Relaxed surfaces of Au3TiTa3O11 (R-3c)

Miller indices refer to the conventional cell with roughly a = 6.2 Å, c = 38.2 Å. A slab's termination, or an adsorbate's site, needn't be the most stable one. Unless it was free, the lattice is the bulk crystal's, which may come from another functional.

A (10-14) slab (18 Au, 66 O, 18 Ta and 6 Ti atoms), relaxed in r2SCAN with the first 40 atoms held:
108
Lattice="6.2879 0 0 0 14.6139 0 0 0 28.6644" pbc="T T F"
O 0.771 0.285 11.763
O 5.517 7.592 11.763
O 1.609 5.61 12.176
O 4.679 12.917 12.176
O 2.503 2.824 12.323
O 3.785 10.131 12.323
Ta 2.261 0.948 12.921
O 4.747 0.948 12.921
Au 0 4.601 12.921
Ti 3.144 4.601 12.921
O 1.541 8.255 12.921
Ta 4.027 8.255 12.921
Au 0 11.908 12.921
Ti 3.144 11.908 12.921
O 3.785 6.379 13.519
O 2.503 13.686 13.519
O 4.679 3.593 13.666
O 1.609 10.9 13.666
O 0.771 1.611 14.079
O 5.517 8.918 14.079
Ta 5.158 1.921 14.62
O 2.25 4.145 14.63
Ta 1.13 9.228 14.62
O 4.038 11.452 14.63
O 3.144 1.537 14.675
O 3.144 8.844 14.675
Au 1.572 5.954 15.284
Au 4.716 5.954 15.284
Au 1.572 13.261 15.284
Au 4.716 13.261 15.284
O 5.394 0.456 15.938
Ta 2.014 2.681 15.948
O 0 3.064 15.893
O 0.894 7.763 15.938
Ta 4.274 9.988 15.948
O 0 10.371 15.893
O 3.915 2.99 16.489
O 2.373 10.297 16.489
O 1.535 1.008 16.902
O 4.753 8.315 16.902
O 5.087 2.101 6.975
O 1.201 9.408 6.975
O 0.507 6.746 7.418
O 5.781 14.053 7.418
Au 3.329 1.435 7.738
Au 2.959 8.742 7.738
Ti 6.121 1.21 8.038
Ti 0.167 8.517 8.038
O 0.869 3.31 8.442
O 4.833 5.1 8.38
O 5.419 10.617 8.442
O 1.455 12.407 8.38
Ta 0.446 5.21 8.513
Ta 5.842 12.517 8.513
O 1.708 0.554 8.63
O 4.58 7.861 8.63
O 2.307 5.858 9.212
O 3.981 13.165 9.212
Ta 4.035 6.301 9.731
Ta 2.253 13.608 9.731
O 5.375 1.223 9.785
O 0.913 8.53 9.785
O 6.21 6.022 10.143
O 0.078 13.329 10.143
Au 1.665 3.038 10.362
Au 4.622 10.345 10.362
Au 4.743 3.065 10.453
Au 1.545 10.372 10.453
O 3.163 0.235 11.134
O 3.125 7.542 11.134
O 4.003 4.867 11.18
O 2.285 12.174 11.18
Ta 1.072 7.273 11.314
Ta 5.216 14.579 11.314
O 5.552 5.575 17.11
O 0.736 12.882 17.11
Au 3.154 7.232 17.548
Au 3.134 14.539 17.548
O 1.492 3.639 17.635
Ta 5.472 3.679 17.622
O 4.795 10.946 17.635
Ta 0.816 10.986 17.622
Ti 6.184 0.104 17.717
Ti 0.103 7.411 17.717
O 1.489 6.295 18.275
O 4.799 13.602 18.275
O 5.642 1.832 18.368
O 0.646 9.139 18.368
O 3.877 4.182 18.854
O 2.411 11.489 18.854
O 6.227 4.421 19.394
Ta 1.979 4.543 19.388
O 0.061 11.728 19.394
Ta 4.309 11.85 19.388
O 5.563 7.142 19.568
O 0.725 14.449 19.568
Au 3.928 1.472 19.698
Au 2.36 8.779 19.698
Au 1.407 1.571 20.345
Ta 4.779 5.521 20.292
Au 4.881 8.878 20.345
Ta 1.509 12.828 20.292
O 2.868 5.869 20.444
O 3.42 13.175 20.444
O 1.991 3.369 20.839
O 4.297 10.676 20.839
O 5.276 5.268 21.916
O 1.012 12.575 21.916

A (10-14) slab (18 Au, 66 O, 18 Ta and 6 Ti atoms), relaxed in r2SCAN:
108
Lattice="6.2879 0 0 0 14.6139 0 0 0 29.0776" pbc="T T F"
O 1.525 12.608 6.877
Au 1.264 14.56 7.328
Au 3.802 0.037 7.675
O 5.283 9.22 7.861
O 0.856 1.765 8.017
O 5.942 5.307 8.27
O 2.619 5.27 8.437
Ta 2.15 11.805 8.42
O 3.971 11.985 8.615
O 1.527 10.05 8.664
O 5.589 14.136 8.72
Ta 4.362 4.535 8.751
O 4.775 2.69 8.912
O 0.849 7.462 9.088
Ti 6.07 9.089 9.272
Ta 1.177 5.778 9.639
Au 3.082 9.072 9.628
Ti 0.27 2.001 9.652
Au 3.172 1.78 9.782
O 1.395 12.715 9.862
Ta 5.235 12.763 9.951
O 0.836 3.727 10.15
O 5.666 10.881 10.215
O 4.643 7.953 10.374
O 1.541 0.778 10.487
O 4.384 4.992 10.462
O 3.75 13.473 10.892
O 2.398 6.3 11.11
O 5.399 1.322 11.358
O 0.037 6.162 11.427
O 0.93 8.73 11.574
O 6.206 13.438 11.596
Ta 1.896 13.827 11.636
Ta 4.39 6.588 11.7
Au 1.628 3.272 12.029
Au 4.73 10.478 12.015
Au 1.568 10.542 12.127
Au 4.869 3.099 12.232
Ta 1.159 7.299 12.736
Ta 5.144 0.032 12.84
O 3.126 0.341 12.776
O 3.169 7.669 12.839
O 2.226 12.353 12.813
O 4.13 4.942 12.95
O 0.792 0.296 13.333
O 5.482 7.492 13.327
O 4.674 12.95 13.718
O 1.632 5.554 13.817
O 3.847 10.123 13.848
O 2.461 2.804 13.88
Ta 2.292 0.948 14.539
O 4.726 0.948 14.539
Ti 3.146 4.651 14.514
O 1.576 8.255 14.539
Ta 3.966 8.255 14.539
Au 0.008 11.931 14.478
Au 0.008 4.579 14.599
Ti 3.146 11.858 14.564
O 3.847 6.387 15.23
O 2.461 13.706 15.197
O 1.632 10.956 15.261
O 4.674 3.56 15.359
O 0.792 1.6 15.745
O 5.482 9.017 15.75
O 4.13 11.568 16.128
Ta 5.144 1.864 16.238
O 3.169 8.84 16.239
O 3.126 1.555 16.302
O 2.226 4.157 16.265
Ta 1.159 9.211 16.341
Au 4.869 13.411 16.845
Au 1.568 5.968 16.951
Au 1.628 13.237 17.049
Au 4.73 6.032 17.063
Ta 1.896 2.683 17.442
Ta 4.39 9.921 17.378
O 6.206 3.072 17.482
O 0.93 7.779 17.503
O 5.399 0.574 17.72
O 0.037 10.347 17.65
O 2.398 10.21 17.967
O 3.75 3.037 18.185
O 1.541 1.118 18.591
O 4.384 11.518 18.616
O 4.643 8.557 18.704
O 5.666 5.629 18.862
O 0.836 12.783 18.928
Ta 5.235 3.746 19.127
O 1.395 3.795 19.216
Au 3.172 0.116 19.295
Au 3.082 7.438 19.45
Ta 1.177 10.732 19.439
Ti 0.27 14.508 19.425
Ti 6.07 7.421 19.806
O 0.849 9.048 19.99
O 4.775 13.82 20.165
Ta 4.362 11.975 20.327
O 5.589 2.373 20.357
O 1.527 6.46 20.414
O 3.971 4.525 20.463
O 2.619 11.239 20.641
Ta 2.15 4.705 20.658
O 5.942 11.202 20.808
O 0.856 0.131 21.061
O 5.283 7.29 21.217
Au 3.802 1.859 21.403
Au 1.264 1.95 21.749
O 1.525 3.902 22.201

A (10-11) slab (12 Au, 44 O, 12 Ta and 4 Ti atoms), relaxed in r2SCAN with the first 30 atoms held:
72
Lattice="6.2879 0 0 -3.144 12.8118 0 0 0 25.7447" pbc="T T F"
Ta 5.158 2.347 10.83
O 3.144 2.724 10.92
O 4.679 0.44 11.1
O 0.771 2.435 11.447
Au 1.572 5.634 11.42
Au 4.716 5.634 11.42
O 2.373 8.834 11.394
Ti 0 12.04 11.42
Au 3.144 12.04 11.42
O -1.535 10.828 11.741
O 0 8.545 11.921
Ta -2.014 8.922 12.011
O 2.503 0.66 12.632
O 4.038 7.075 12.696
Ta 2.261 2.624 12.768
O 4.747 2.624 12.768
O 0.894 10.986 12.841
O 2.503 4.589 12.904
Ta 1.13 9.139 13.525
O 3.144 9.516 13.615
O 1.609 7.232 13.795
O 0.771 2.813 14.089
Au 0 6.02 14.116
Ti 3.144 6.02 14.116
O -0.771 9.227 14.142
Au -1.572 12.426 14.116
Au 1.572 12.426 14.116
O 4.679 4.808 14.437
O 3.144 2.525 14.616
Ta 5.158 2.902 14.706
O -2.101 9.988 7.155
O 0.822 4.912 7.777
Au 2.717 5.578 7.805
O 4.536 6.524 7.893
O 2.493 2.577 8.169
Ta -1.974 8.479 8.276
O -0.005 8.571 8.251
Au -1.494 11.496 8.308
Ti -0.348 5.563 8.827
O 2.486 8.45 8.868
Au 2.27 11.257 8.916
O -0.145 1.814 9.248
Ta 1.765 1.905 9.587
O 2.318 0.075 9.69
O -1.017 4.208 10.038
O 0.639 6.689 9.971
Ta 0.877 8.698 9.99
O -1.538 8.695 10.114
O 0.598 10.672 10.116
O 5.334 1.052 15.445
O 3.867 7.365 15.446
O 1.605 9.411 15.387
Ta -2.229 9.445 15.608
O 2.251 5.004 15.686
O -2.521 11.472 15.68
O 0.058 3.587 16.147
Ta 2.143 3.157 16.321
O 1.526 1.169 16.615
O -0.639 9.709 16.652
O 4.014 3.126 16.817
Ti 6.094 0.173 16.895
Au 1.478 6.507 17.012
Au -0.052 12.768 17.083
Au 4.598 6.283 17.156
Ta 1.217 9.615 17.226
O 3.167 9.397 17.297
O 1.604 11.622 17.524
Ta -0.533 3.374 17.943
O 1.414 3.451 18.106
O 5.676 1.427 18.196
O 0.969 8.079 18.203
O -1.18 4.911 18.68

A (01-12) slab (12 Au, 44 O, 12 Ta and 4 Ti atoms), relaxed in r2SCAN with the first 28 atoms held:
72
Lattice="6.2879 0 0 0 13.1919 0 0 0 25.0142" pbc="T T F"
O 5.647 0.811 10.475
O 3.785 7.407 10.475
O 1.603 2.549 11.402
Ta 5.405 2.549 11.402
Au 1.572 5.847 11.402
Au 4.716 5.847 11.402
O 1.541 9.145 11.402
Ta 4.027 9.145 11.402
Au 1.572 12.443 11.402
Au 4.716 12.443 11.402
O 5.647 4.286 12.329
O 3.785 10.882 12.329
O 3.915 2.181 12.685
O 5.517 8.777 12.685
O 0 1.703 13.048
O 3.144 8.299 13.048
O 2.25 0.044 13.154
O 0.894 6.64 13.154
Ta 2.014 2.01 13.284
Ta 1.13 8.606 13.284
O 1.535 3.86 13.817
O 1.609 10.456 13.817
Ti 0 5.097 14.02
Au 3.144 5.097 14.02
Au 0 11.693 14.02
Ti 3.144 11.693 14.02
O 4.753 6.335 14.222
O 4.679 12.931 14.222
O 5.839 3.888 6.593
O 3.593 10.484 6.593
O 5.402 1.49 7.859
O 3.041 3.208 7.854
O 4.03 8.086 7.859
O 0.103 9.804 7.854
Ta 4.995 3.445 8.024
Ta 4.437 10.041 8.024
O 4.547 5.414 8.472
O 4.885 12.01 8.472
Au 6.247 6.538 8.7
Au 3.185 13.134 8.7
Ti 6.163 0.206 8.766
Ti 3.269 6.802 8.766
O 1.572 1.146 8.913
O 1.572 7.742 8.913
Ta 2.088 3.092 9.488
Ta 1.056 9.688 9.488
O 0.043 3.336 9.604
O 3.101 9.932 9.604
O 2.208 5.024 9.657
O 0.936 11.62 9.657
O 3.922 2.912 10.256
O 5.51 9.508 10.256
Ta 5.258 1.634 14.783
Ta 4.174 8.23 14.783
O 3.192 2.029 14.906
O 6.24 8.625 14.906
O 5.481 3.575 15.034
O 3.951 10.171 15.034
O 0.848 1.35 15.342
O 2.296 7.946 15.342
O 0.714 5.749 16.215
O 2.43 12.345 16.215
Ta 2.584 1.068 16.455
Au 3.981 4.344 16.517
Ta 0.56 7.664 16.455
Au 5.451 10.94 16.517
O 4.527 1.087 16.589
O 4.904 7.683 16.589
Au 1.419 4.029 17.087
Au 1.725 10.624 17.087
O 1.99 2.2 17.797
O 1.154 8.796 17.797

A (11-26) slab (24 Au, 88 O, 24 Ta and 8 Ti atoms), relaxed in r2SCAN with the first 54 atoms held:
144
Lattice="10.891 0 0 3.6303 14.1558 0 0 0 26.608" pbc="T T F"
Ta 10.891 1.147 11.218
Ta 3.488 1.037 11.44
Ta 7.403 1.037 11.44
O 10.332 5.893 11.588
O 5.446 0.855 11.808
Au 3.63 4.38 11.835
Ti 9.076 4.38 11.835
O 7.674 5.78 11.814
Au 5.446 11.458 11.835
Ti 10.891 11.458 11.835
O 10.478 2.98 11.857
O 12.706 7.905 11.863
O 7.819 2.867 12.083
Ta 3.773 7.723 12.231
Ta 10.748 7.723 12.231
Ta 7.261 7.613 12.452
O 1.335 0.485 12.553
O 9.556 0.485 12.553
O 3.484 2.55 12.724
O 10.745 9.661 12.657
O 9.489 12.289 12.963
O 5.446 6.898 13.084
O 7.261 13.976 13.084
Au 6.353 3.682 13.244
Au 11.799 3.682 13.244
Au 8.168 10.76 13.244
Au 13.614 10.76 13.244
O 12.147 12.177 13.189
O 4.189 9.343 13.298
O 7.261 0.466 13.404
O 9.076 7.544 13.404
O 6.848 9.231 13.524
O 9.222 4.814 13.764
O 5.591 11.859 13.83
O 3.15 6.878 13.934
O 11.371 6.878 13.934
Ta 9.076 13.906 14.035
Ta 5.588 13.797 14.256
Ta 12.564 13.797 14.256
O 4.887 4.496 14.404
O 2.228 4.384 14.631
O 3.63 13.614 14.624
O 5.033 1.583 14.673
Ti 3.63 2.984 14.652
Au 9.076 2.984 14.652
O 7.261 6.509 14.68
Ti 5.446 10.061 14.652
Au 10.891 10.061 14.652
O 2.374 1.471 14.9
Ta 5.303 6.326 15.048
Ta 9.218 6.326 15.048
Ta 1.815 6.217 15.269
O 7.741 13.244 15.37
O 10.411 13.244 15.37
Au 13.976 13.941 7.277
O 8.954 1.177 7.423
O 4.564 12.59 7.39
O 3.835 2.699 7.453
O 7.013 3.132 7.626
Au 12.583 11.808 7.717
O 2.259 0.598 8.244
O 9.378 7.82 8.169
O 11.801 9.963 8.194
O 11.221 2.587 8.376
Ta 5.299 2.923 8.545
O 3.588 9.66 8.526
Ta 2.106 2.434 8.672
Ta 8.485 2.441 8.655
Au 9.167 5.923 8.837
O 4.871 7.393 8.752
O 5.073 4.734 8.878
O 2.193 7.338 8.907
Ti 5.331 13.049 8.893
O 2.401 4.496 8.959
Ti 3.521 6.154 9.11
O 7.172 9.29 9.078
Ta 9.021 9.033 9.501
Ta 5.184 9.171 9.469
Ta 12.763 9.154 9.52
O 6.804 1.83 9.642
O 8.992 4.052 9.75
O 5.418 11.235 9.773
O 4.142 2.169 9.933
O 3.998 13.805 10.046
O 9.122 1.363 10.24
Au 11.789 5.164 10.236
Au 6.427 5.263 10.29
O 10.898 8.42 10.326
O 9.666 10.794 10.261
Au 8.222 12.192 10.26
Au 13.613 12.231 10.383
O 6.839 13.656 10.354
O 1.772 1.913 10.576
O 3.635 9.039 10.769
O 12.308 10.728 10.792
O 3.777 6.207 10.97
O 11.069 13.344 11.081
O 8.581 8.235 11.171
O 5.883 8.257 11.189
O 5.251 8.252 15.539
O 8.95 1.166 15.588
O 4.051 10.789 15.835
O 12.679 12.513 15.765
O 10.924 5.436 15.944
Au 6.433 2.328 16.041
O 9.616 7.853 16.199
Au 2.752 9.274 16.196
Au 8.214 9.351 16.246
O 6.727 10.74 16.244
O 5.426 13.129 16.229
Au 0.968 2.211 16.268
O 3.616 5.989 16.297
O 12.44 7.684 16.536
O 5.96 5.184 16.624
O 3.768 3.106 16.694
O 10.953 10.28 16.709
O 8.607 5.394 16.751
Ta 11.156 12.201 16.974
Ta 7.269 12.436 16.983
Ta 3.584 12.302 17.055
Ti 8.951 1.356 17.422
Au 6.042 7.815 17.404
O 9.079 12.164 17.463
O 7.673 2.959 17.637
O 10.492 2.99 17.6
Ti 10.842 8.328 17.617
Au 3.418 1.374 17.731
Ta 3.981 4.682 17.726
O 10.299 0.157 17.776
Ta 10.203 4.912 17.819
O 7.747 0.003 17.859
O 12.711 11.873 18.016
Au 5.817 0.684 18.182
Ta 7.127 4.838 18.172
O 10.968 6.506 18.357
O 4.571 11.651 18.356
O 2.421 4.75 18.524
O 6.893 13.677 18.549
Au 1.222 0.141 18.739
O 7.001 6.704 18.878
O 5.436 4.376 18.981
O 8.844 4.733 19.132
Au 8.563 7.996 19.112
O 10.288 9.048 19.094
